Relaxed structures: Pm-3m LiTl(110) on I4/mcm V5Si3(101)

6 cells of LiTl(110) on 2 of V5Si3(101), with [1-10] along [010]; the film is strained by +1.6% and −3.7% in the plane and +0.1% along its normal. The learned potential PET-MAD placed the film on the substrate, for up to three pairs of terminations. DFT then relaxed up to 6 Å on each side of the interface, with the rest of the substrate held and the rest of the film rigid, and the same atoms of each slab alone.

The interface (30 Li, 36 Si, 30 Tl and 60 V atoms), relaxed in r2SCAN+rVV10:
156
Lattice="-6.2237 6.9644 0 -7.7932 -6.9644 0 0 0 36" pbc="T T F"
V -8.282 -4.001 6.535
V -7.497 2.963 6.535
Si -10.568 -3.152 6.727
Si -3.56 -3.152 6.727
Si -11.204 0.444 6.731
Si -4.196 0.444 6.731
V -7.421 -6.434 6.912
V -6.636 0.53 6.912
V -9.227 -1.072 6.992
V -2.218 -1.072 6.992
Si -6.976 -2.038 7.169
Si -6.191 4.926 7.169
V -5.834 -4.268 7.268
V -5.049 2.697 7.268
V -9.174 1.509 7.687
V -2.166 1.509 7.687
V -11.8 -1.522 8.198
V -4.791 -1.522 8.198
Si -7.813 -4.914 8.812
V -9.02 -2.743 8.827
Si -7.028 2.05 8.812
V -8.235 4.221 8.827
V -7.376 -0.348 8.938
V -6.592 6.616 8.938
Si -10.44 3.165 9.008
Si -3.432 3.165 9.008
V -11.817 1.045 9.191
V -4.808 1.045 9.191
Si -9.859 -0.47 9.397
Si -2.85 -0.47 9.397
V -6.49 -3.02 9.698
V -5.706 3.944 9.698
V -9.028 1.638 10.408
V -2.019 1.638 10.408
Si -12.705 -0.916 10.724
Si -5.696 -0.916 10.724
V -10.728 -2.381 11
V -3.72 -2.381 11
Si -5.046 -4.487 11.107
V -8.146 -1.03 11.094
Si -4.261 2.477 11.107
V -7.361 5.934 11.094
V -7.307 -5.597 11.233
V -6.522 1.367 11.233
Si -8.551 -3.459 11.44
Si -7.766 3.506 11.44
V -10.727 0.125 11.824
V -3.719 0.125 11.824
V -6.374 -2.881 12.448
V -5.59 4.083 12.448
Si -8.556 0.681 12.864
Si -1.552 0.678 12.871
V -9.801 2.835 13.079
V -2.791 2.834 13.076
V -8.939 -1.75 13.199
Si -12.057 1.726 13.184
Si -5.046 1.736 13.2
V -8.161 5.215 13.196
V -13.381 -0.389 13.288
V -6.371 -0.375 13.3
Si -11.39 -1.851 13.557
Si -4.389 -1.842 13.556
V -8.07 -4.409 13.907
V -7.292 2.565 13.907
V -10.605 0.263 14.564
V -3.605 0.258 14.584
Si -7.256 -2.32 14.941
Si -6.484 4.653 14.927
V -5.27 -3.804 15.096
V -4.496 3.159 15.149
Si -6.645 -5.926 15.292
V -9.73 -2.431 15.343
V -2.733 -2.424 15.334
Si -5.881 1.07 15.312
V -8.082 -0.047 15.409
V -1.058 -0.039 15.419
Si -2.293 2.128 15.528
Si -9.298 2.137 15.556
V -12.306 -1.252 16.017
V -5.32 -1.194 16.042
V -7.941 -4.329 16.613
V -7.134 2.723 16.642
Si -10.177 -0.704 17.027
Si -3.141 -0.717 17.027
V -11.359 1.53 17.138
V -4.332 1.49 17.151
Si -5.978 -3.129 17.419
V -7.991 -1.624 17.366
V -7.186 5.259 17.409
V -10.435 -3.328 17.465
Si -13.531 0.317 17.538
V -9.754 3.702 17.459
Si -6.691 0.446 17.554
Si -5.093 3.851 17.575
V -1.798 1.123 17.773
V -9.002 1.256 17.885
Tl -5.278 -1.025 19.388
Tl -8.342 -3.306 19.524
Li -5.976 2.092 19.489
Li -5.148 -3.768 19.832
Li -2.528 -1.001 19.777
Tl -11.064 0.493 19.833
Tl -8.444 3.136 19.847
Li -7.718 -5.959 20.022
Li -8.186 -0.334 20.011
Tl -3.165 1.875 19.954
Tl -5.941 5.213 20.015
Li -10.938 -2.234 20.052
Li -6.773 -1.859 22.017
Li -4.251 0.438 22.116
Li -9.318 -4.092 22.195
Li -12.431 -0.627 22.216
Li -9.803 1.715 22.241
Tl -6.454 -4.7 22.28
Tl -3.884 -2.394 22.314
Tl -7.011 1.087 22.27
Tl -4.443 3.374 22.314
Li -7.282 3.99 22.327
Tl -9.591 -1.183 22.39
Tl -1.351 -0.068 22.38
Li -7.793 -5.872 24.716
Li -5.195 -3.551 24.716
Tl -8.05 -2.97 24.716
Li -10.905 -2.39 24.716
Li -2.597 -1.229 24.716
Tl -5.452 -0.649 24.716
Li -8.307 -0.068 24.716
Tl -11.162 0.512 24.716
Tl -2.854 1.673 24.716
Li -5.709 2.253 24.716
Tl -8.564 2.833 24.716
Tl -5.966 5.155 24.716
Li -9.355 -4.134 27.013
Li -6.757 -1.813 27.013
Li -12.467 -0.652 27.013
Li -4.16 0.509 27.013
Li -9.869 1.669 27.013
Li -7.271 3.991 27.013
Tl -6.497 -4.716 27.199
Tl -3.899 -2.395 27.199
Tl -9.609 -1.234 27.199
Tl -1.301 -0.073 27.199
Tl -7.011 1.087 27.199
Tl -4.413 3.409 27.199
Tl -8.058 -2.978 29.48
Tl -5.46 -0.657 29.48
Tl -11.17 0.504 29.48
Tl -2.862 1.665 29.48
Tl -8.572 2.825 29.48
Tl -5.974 5.147 29.48
Li -7.8 -5.878 29.579
Li -5.202 -3.556 29.579
Li -10.912 -2.395 29.579
Li -2.604 -1.235 29.579
Li -8.314 -0.074 29.579
Li -5.716 2.248 29.579

The strained slab of Pm-3m LiTl(110) alone (30 Li and 30 Tl atoms), relaxed in r2SCAN+rVV10:
60
Lattice="-6.2237 6.9644 0 -7.7932 -6.9644 0 0 0 23.04" pbc="T T F"
Li -7.821 -5.87 6.6
Li -5.229 -3.54 6.607
Li -10.935 -2.382 6.601
Li -2.627 -1.224 6.613
Li -8.333 -0.065 6.61
Li -5.74 2.26 6.608
Tl -8.083 -2.968 6.718
Tl -5.479 -0.641 6.722
Tl -11.187 0.522 6.716
Tl -2.883 1.679 6.721
Tl -8.598 2.838 6.726
Tl -5.996 5.159 6.716
Tl -6.525 -4.705 9.078
Tl -3.928 -2.382 9.087
Tl -9.637 -1.223 9.079
Tl -1.324 -0.063 9.08
Tl -7.037 1.099 9.085
Tl -4.439 3.423 9.079
Li -9.379 -4.123 9.197
Li -6.784 -1.802 9.193
Li -12.488 -0.64 9.193
Li -4.179 0.522 9.195
Li -9.893 1.678 9.198
Li -7.292 4.002 9.193
Li -7.819 -5.863 11.535
Li -5.221 -3.542 11.535
Tl -8.076 -2.961 11.535
Li -10.931 -2.381 11.535
Li -2.624 -1.22 11.535
Tl -5.478 -0.64 11.535
Li -8.333 -0.059 11.535
Tl -11.188 0.521 11.535
Tl -2.881 1.682 11.535
Li -5.736 2.262 11.535
Tl -8.59 2.842 11.535
Tl -5.993 5.164 11.535
Li -9.381 -4.125 13.832
Li -6.784 -1.804 13.832
Li -12.493 -0.643 13.832
Li -4.186 0.518 13.832
Li -9.895 1.679 13.832
Li -7.298 4 13.832
Tl -6.523 -4.707 14.019
Tl -3.925 -2.386 14.019
Tl -9.635 -1.225 14.019
Tl -1.328 -0.064 14.019
Tl -7.037 1.097 14.019
Tl -4.439 3.418 14.019
Tl -8.084 -2.969 16.299
Tl -5.486 -0.648 16.299
Tl -11.196 0.513 16.299
Tl -2.889 1.674 16.299
Tl -8.598 2.835 16.299
Tl -6.001 5.156 16.299
Li -7.826 -5.869 16.398
Li -5.228 -3.547 16.398
Li -10.938 -2.386 16.398
Li -2.631 -1.225 16.398
Li -8.34 -0.065 16.398
Li -5.742 2.257 16.398

The interface (30 Li, 36 Si, 30 Tl and 60 V atoms), relaxed in r2SCAN+rVV10:
156
Lattice="-6.2237 6.9644 0 -7.7932 -6.9644 0 0 0 36" pbc="T T F"
Si -11.258 0.454 6.507
Si -4.25 0.454 6.507
Si -10.499 -3.182 6.633
Si -9.714 3.783 6.633
V -7.453 -6.593 6.759
V -9.26 -0.981 6.804
V -2.252 -0.981 6.804
V -6.668 0.372 6.759
V -5.781 -4.259 7.048
V -4.996 2.705 7.048
Si -7.049 -2.11 7.093
Si -6.264 4.855 7.093
V -9.212 1.423 7.517
V -2.204 1.423 7.517
V -11.825 -1.503 7.997
V -4.817 -1.503 7.997
Si -7.818 -4.881 8.537
Si -7.033 2.083 8.537
V -9.019 -2.71 8.714
V -8.235 4.254 8.714
V -7.37 -0.326 8.781
Si -10.443 3.171 8.818
Si -3.435 3.171 8.818
V -6.585 6.638 8.781
V -11.821 1.065 8.969
V -4.813 1.065 8.969
Si -9.872 -0.467 9.229
Si -2.864 -0.467 9.229
V -6.503 -3.03 9.533
V -5.719 3.934 9.533
V -9.023 1.644 10.21
V -2.015 1.644 10.21
Si -12.698 -0.913 10.54
Si -5.69 -0.913 10.54
V -10.727 -2.385 10.813
V -3.719 -2.385 10.813
Si -5.043 -4.495 10.92
V -8.144 -1.033 10.915
Si -4.259 2.469 10.92
V -7.359 5.931 10.915
V -7.304 -5.591 11.033
V -6.519 1.374 11.033
Si -8.548 -3.457 11.252
Si -7.764 3.507 11.252
V -10.727 0.125 11.64
V -3.719 0.125 11.64
V -6.374 -2.881 12.264
V -5.59 4.083 12.264
Si -8.551 0.702 12.648
Si -1.542 0.702 12.648
V -9.807 2.84 12.896
V -2.798 2.838 12.9
Si -5.843 -5.22 12.997
V -8.944 -1.736 13.005
Si -5.053 1.745 13
V -8.156 5.231 13.005
V -13.378 -0.363 13.1
V -6.374 -0.365 13.105
Si -11.4 -1.841 13.377
Si -4.386 -1.841 13.367
V -8.093 -4.402 13.727
V -7.292 2.566 13.722
V -3.594 0.276 14.346
V -10.602 0.281 14.351
Si -6.47 4.657 14.737
Si -7.285 -2.313 14.76
V -5.285 -3.79 14.919
V -4.483 3.163 14.943
Si -6.657 -5.885 15.107
V -9.734 -2.495 15.116
Si -5.864 1.075 15.111
V -8.935 4.529 15.127
V -8.07 -0.02 15.194
V -1.059 -0.04 15.223
Si -9.321 2.146 15.399
Si -2.33 2.084 15.46
V -12.333 -1.201 15.848
V -5.321 -1.223 15.819
V -7.96 -4.236 16.444
V -7.152 2.739 16.432
Si -10.074 -0.752 16.698
Si -3.082 -0.7 16.757
V -11.355 1.417 16.975
V -4.368 1.438 16.997
V -7.112 5.29 17.234
Si -7.439 -6.498 17.322
V -7.881 -1.641 17.272
Si -6.673 0.493 17.338
V -9.738 3.765 17.317
V -10.476 -3.255 17.352
Si -5.938 -3.208 17.41
Si -5.106 3.832 17.369
V -8.977 1.146 17.681
V -1.967 1.177 17.852
V -5.097 -1.053 18.189
V -11.893 -0.927 18.271
Li -7.004 -4.892 19.273
Tl -7.783 3.277 19.336
Li -2.639 -1.188 19.373
Li -9.647 -1.309 19.788
Li -7.302 0.607 19.933
Tl -10.543 1.329 19.886
Li -4.689 3.621 19.87
Tl -6.353 6.271 19.909
Tl -9.618 -4.06 19.97
Tl -4.338 0.792 20.032
Li -4.423 -2.912 20.077
Tl -7.077 -2.094 20.062
Li -11.939 0.134 21.865
Li -8.951 2.706 22.101
Li -5.792 -0.799 22.208
Tl -6.131 2.176 22.159
Tl -5.663 -3.901 22.297
Li -8.44 -3.057 22.342
Tl -11.239 -2.479 22.287
Tl -2.971 -1.339 22.263
Tl -8.328 -5.938 22.378
Tl -8.789 -0.178 22.374
Li -3.298 1.643 22.442
Li -6.383 4.985 22.36
Li -6.917 -4.838 24.729
Tl -9.772 -4.258 24.729
Li -4.319 -2.517 24.729
Tl -7.174 -1.936 24.729
Li -10.029 -1.356 24.729
Tl -12.883 -0.776 24.729
Li -1.721 -0.195 24.729
Tl -4.576 0.385 24.729
Li -7.431 0.965 24.729
Tl -10.286 1.546 24.729
Li -4.833 3.287 24.729
Tl -7.688 3.867 24.729
Li -8.479 -3.1 27.026
Li -5.881 -0.779 27.026
Li -11.591 0.382 27.026
Li -3.283 1.543 27.026
Li -8.993 2.703 27.026
Li -6.395 5.025 27.026
Tl -8.219 -6.004 27.212
Tl -5.621 -3.682 27.212
Tl -11.33 -2.522 27.212
Tl -3.023 -1.361 27.212
Tl -8.733 -0.2 27.212
Tl -6.135 2.121 27.212
Tl -9.78 -4.266 29.493
Tl -7.182 -1.944 29.493
Tl -12.891 -0.784 29.493
Tl -4.584 0.377 29.493
Tl -10.294 1.538 29.493
Tl -7.696 3.859 29.493
Li -6.924 -4.844 29.592
Li -4.326 -2.522 29.592
Li -10.036 -1.361 29.592
Li -1.728 -0.201 29.592
Li -7.438 0.96 29.592
Li -4.84 3.282 29.592

The slab of I4/mcm V5Si3(101) alone (36 Si and 60 V atoms), relaxed in r2SCAN+rVV10:
96
Lattice="-6.2237 6.9644 0 -7.7932 -6.9644 0 0 0 25.6" pbc="T T F"
Si -11.258 0.454 6.958
Si -4.25 0.454 6.958
Si -10.499 -3.182 7.083
Si -9.714 3.783 7.083
V -7.453 -6.593 7.21
V -6.668 0.372 7.21
V -9.26 -0.981 7.255
V -2.252 -0.981 7.255
V -5.781 -4.259 7.498
Si -7.049 -2.11 7.544
V -4.996 2.705 7.498
Si -6.264 4.855 7.544
V -9.212 1.423 7.968
V -2.204 1.423 7.968
V -11.825 -1.503 8.447
V -4.817 -1.503 8.447
Si -7.818 -4.881 8.988
Si -7.033 2.083 8.988
V -9.019 -2.71 9.164
V -7.37 -0.326 9.231
V -8.235 4.254 9.164
V -6.585 6.638 9.231
Si -10.443 3.171 9.269
Si -3.435 3.171 9.269
V -11.821 1.065 9.419
V -4.813 1.065 9.419
Si -9.872 -0.467 9.679
Si -2.864 -0.467 9.679
V -6.503 -3.03 9.983
V -5.719 3.934 9.983
V -9.023 1.644 10.66
V -2.015 1.644 10.66
Si -12.698 -0.913 10.991
Si -5.69 -0.913 10.991
V -10.727 -2.385 11.264
V -3.719 -2.385 11.264
Si -5.043 -4.495 11.371
V -8.144 -1.033 11.366
Si -4.259 2.469 11.371
V -7.359 5.931 11.366
V -7.304 -5.591 11.483
V -6.519 1.374 11.483
Si -8.548 -3.457 11.703
Si -7.764 3.507 11.703
V -10.727 0.125 12.091
V -3.719 0.125 12.091
V -6.374 -2.881 12.715
V -5.59 4.083 12.715
Si -8.551 0.702 13.099
Si -1.542 0.702 13.099
V -9.796 2.845 13.329
V -2.788 2.845 13.329
V -8.95 -1.734 13.446
V -1.941 -1.733 13.446
V -13.376 -0.356 13.539
V -6.367 -0.356 13.539
Si -12.055 1.746 13.459
Si -5.047 1.746 13.459
Si -11.406 -1.845 13.823
Si -4.398 -1.845 13.823
V -8.082 -4.404 14.162
V -7.297 2.56 14.162
V -10.602 0.263 14.815
V -3.593 0.263 14.815
Si -7.254 -2.297 15.154
Si -6.469 4.667 15.155
V -5.291 -3.811 15.414
V -4.506 3.154 15.414
Si -6.654 -5.919 15.574
V -9.722 -2.42 15.576
V -2.713 -2.42 15.576
Si -5.87 1.046 15.574
V -8.055 -0.021 15.724
V -1.046 -0.021 15.723
Si -9.314 2.135 15.795
Si -2.306 2.134 15.795
V -12.296 -1.239 16.339
V -5.288 -1.239 16.339
V -7.965 -4.284 16.888
V -7.18 2.681 16.888
Si -10.035 -0.68 17.295
Si -3.026 -0.68 17.295
V -11.318 1.445 17.369
V -4.309 1.445 17.369
V -7.82 -1.738 17.597
V -7.035 5.226 17.597
V -10.511 -3.232 17.655
V -9.727 3.732 17.655
Si -7.389 -6.521 17.913
Si -6.603 0.444 17.913
Si -5.945 -3.286 17.993
Si -5.16 3.678 17.993
V -8.89 1.365 18.16
V -1.882 1.365 18.161
V -12.009 -1.161 18.648
V -5 -1.161 18.648

The interface (30 Li, 36 Si, 30 Tl and 60 V atoms), relaxed in r2SCAN+rVV10:
156
Lattice="-6.2237 6.9644 0 -7.7932 -6.9644 0 0 0 38.4" pbc="T T F"
V -12.106 -1.633 7.441
V -5.097 -1.633 7.441
V -8.19 -4.049 7.982
V -7.405 2.916 7.982
Si -11.193 0.532 8.089
Si -4.185 0.532 8.089
Si -10.498 -3.228 8.212
Si -9.714 3.736 8.212
V -7.388 -6.491 8.439
V -6.604 0.473 8.439
V -9.318 -1.037 8.513
V -2.31 -1.037 8.513
V -5.819 -4.168 8.746
V -5.034 2.797 8.746
Si -7.077 -2.013 8.81
Si -6.292 4.952 8.81
V -9.167 1.495 9.233
V -2.159 1.495 9.233
V -11.813 -1.503 9.733
V -4.804 -1.503 9.733
Si -7.796 -4.89 10.291
Si -7.011 2.075 10.291
V -9.041 -2.736 10.404
V -8.257 4.229 10.404
V -7.396 -0.313 10.523
V -0.387 -0.313 10.523
Si -10.458 3.169 10.531
Si -3.45 3.169 10.531
V -11.812 1.055 10.683
V -4.803 1.055 10.683
Si -9.867 -0.459 10.951
Si -2.859 -0.459 10.951
V -6.517 -3.021 11.272
V -5.733 3.944 11.272
V -9.02 1.651 11.932
V -2.011 1.651 11.932
Si -12.706 -0.915 12.269
Si -5.698 -0.915 12.269
V -10.73 -2.393 12.541
V -3.721 -2.393 12.541
Si -5.047 -4.51 12.631
V -8.158 -1.028 12.631
V -1.15 -1.028 12.631
Si -4.262 2.455 12.631
V -7.301 -5.592 12.737
V -6.516 1.372 12.737
Si -8.551 -3.459 12.983
Si -7.766 3.506 12.983
V -10.727 0.125 13.367
V -3.719 0.125 13.367
V -6.374 -2.881 13.991
V -5.59 4.083 13.991
Si -8.565 0.68 14.404
Si -1.535 0.7 14.38
V -9.812 2.826 14.618
V -2.796 2.831 14.619
V -8.947 -1.746 14.748
V -1.942 -1.728 14.72
Si -12.064 1.744 14.736
Si -5.061 1.74 14.71
V -13.375 -0.37 14.83
V -6.378 -0.382 14.816
Si -11.397 -1.853 15.107
Si -4.395 -1.847 15.085
V -7.311 2.556 15.436
V -8.077 -4.401 15.484
V -10.604 0.26 16.103
V -3.588 0.281 16.057
Si -6.458 4.648 16.412
Si -7.24 -2.298 16.469
V -5.259 -3.805 16.705
V -4.476 3.133 16.665
Si -5.878 1.039 16.798
V -8.955 4.52 16.834
Si -6.638 -5.909 16.868
V -9.739 -2.446 16.894
V -1.047 -0.054 16.896
V -8.082 -0.052 16.977
Si -9.337 2.093 17.197
Si -2.284 2.087 17.191
V -12.31 -1.239 17.568
V -5.257 -1.203 17.552
V -7.14 2.705 18.035
V -7.864 -4.198 18.162
Si -3.063 -0.571 18.428
Si -10.148 -0.627 18.526
V -4.415 1.508 18.656
V -11.482 1.505 18.834
V -7.197 5.183 18.828
V -10.569 -3.228 18.946
Si -7.428 -6.635 19.029
Si -5.834 -3.058 19.035
V -7.97 -1.747 18.957
Si -6.602 0.403 19.035
V -9.557 3.849 18.975
Si -5.198 3.805 19.002
Li -8.881 1.123 19.688
Li -1.818 1.17 19.878
Li -12.074 -1.327 20.502
Li -4.705 -0.895 20.488
Li -6.951 2.732 20.826
Tl -4.078 2.124 21.346
Li -6.793 -3.225 21.363
Tl -9.515 -2.74 21.391
Tl -10.092 2.991 21.456
Tl -7.697 5.519 21.468
Tl -7.414 -0.468 21.592
Tl -12.501 1.06 21.573
Li -5.642 0.918 23.542
Tl -5.353 -1.948 23.644
Tl -11.113 -0.91 23.633
Tl -5.922 3.735 23.617
Tl -8.133 -4.506 23.683
Tl -2.818 0.237 23.72
Tl -8.563 1.38 23.71
Li -6.18 6.579 23.739
Li -3.097 3.175 23.822
Li -8.785 4.259 23.814
Li -8.31 -1.649 23.908
Li -11.425 2.116 23.918
Li -6.75 -3.235 26.181
Tl -9.604 -2.655 26.181
Li -4.152 -0.914 26.181
Tl -7.007 -0.333 26.181
Li -9.861 0.247 26.181
Tl -12.716 0.827 26.181
Li -1.554 1.408 26.181
Tl -4.409 1.988 26.181
Li -7.264 2.568 26.181
Tl -10.118 3.149 26.181
Li -4.666 4.89 26.181
Tl -7.521 5.47 26.181
Li -8.312 -1.497 28.478
Li -5.714 0.824 28.478
Li -11.424 1.985 28.478
Li -3.116 3.146 28.478
Li -8.826 4.306 28.478
Li -6.228 6.628 28.478
Tl -8.051 -4.401 28.665
Tl -5.454 -2.079 28.665
Tl -11.163 -0.919 28.665
Tl -2.856 0.242 28.665
Tl -8.565 1.403 28.665
Tl -5.968 3.724 28.665
Tl -9.612 -2.663 30.945
Tl -7.015 -0.341 30.945
Tl -12.724 0.819 30.945
Tl -4.417 1.98 30.945
Tl -10.127 3.141 30.945
Tl -7.529 5.462 30.945
Li -6.756 -3.241 31.044
Li -4.159 -0.919 31.044
Li -9.868 0.242 31.044
Li -1.561 1.402 31.044
Li -7.271 2.563 31.044
Li -4.673 4.884 31.044
